Relaxed point defects in KAgIn (P21/m)

Each is one defect in a periodic cell, named by the atoms that it adds and removes. Nearby atoms may have rearranged, and its site needn't be the most stable one. Unless it was free, the lattice is the bulk crystal's, which may come from another functional.

One In vacancy (Ag16In15K16), relaxed in r2SCAN:
47
Lattice="0.4858 -9.6748 -7.7093 -0.4858 -9.6748 7.7093 -10.9081 0 7.6554" pbc="T T T"
K -1.066 -10.941 -2.731
K -1.066 -5.99 -2.731
In -3.427 -13.246 -1.21
In -3.233 -8.466 -1.105
Ag -0.506 -8.466 -0.23
Ag -0.794 -18.14 -0.128
Ag -6.05 -13.327 -0.101
Ag -0.827 -13.303 -0.094
Ag -5.922 -8.466 -0.125
Ag -0.827 -3.629 -0.094
Ag -4.295 -10.868 0.015
Ag -4.295 -6.063 0.015
In -6.929 -10.876 1.023
In -1.656 -10.815 0.991
In -6.929 -6.055 1.023
In -1.656 -6.116 0.991
In -1.695 -15.745 1.098
In -1.695 -1.186 1.098
K -4.222 -18.14 2.486
K -9.245 -13.338 2.52
K -9.318 -8.466 2.517
K -4.056 -13.25 2.565
K -4.094 -8.466 2.631
K -4.056 -3.681 2.565
K -6.687 -15.721 4.988
K -1.592 -10.91 5.038
K -1.592 -6.021 5.038
K -6.687 -1.21 4.988
K -6.795 -10.808 5.091
K -6.795 -6.124 5.091
In -9.032 -18.14 6.538
In -3.913 -13.36 6.499
In -9.119 -13.342 6.461
In -9.119 -3.59 6.461
In -3.988 -8.466 6.633
Ag -8.509 -8.466 7.477
Ag -6.536 -13.279 7.608
Ag -9.924 -10.901 7.609
Ag -9.924 -6.03 7.609
Ag -10.016 -15.728 7.656
Ag -4.742 -10.95 7.707
Ag -4.742 -5.982 7.707
Ag -10.016 -1.204 7.656
In -7.338 -10.768 8.708
In -7.338 -6.163 8.708
K -9.73 -13.268 10.229
K -9.947 -8.466 10.407
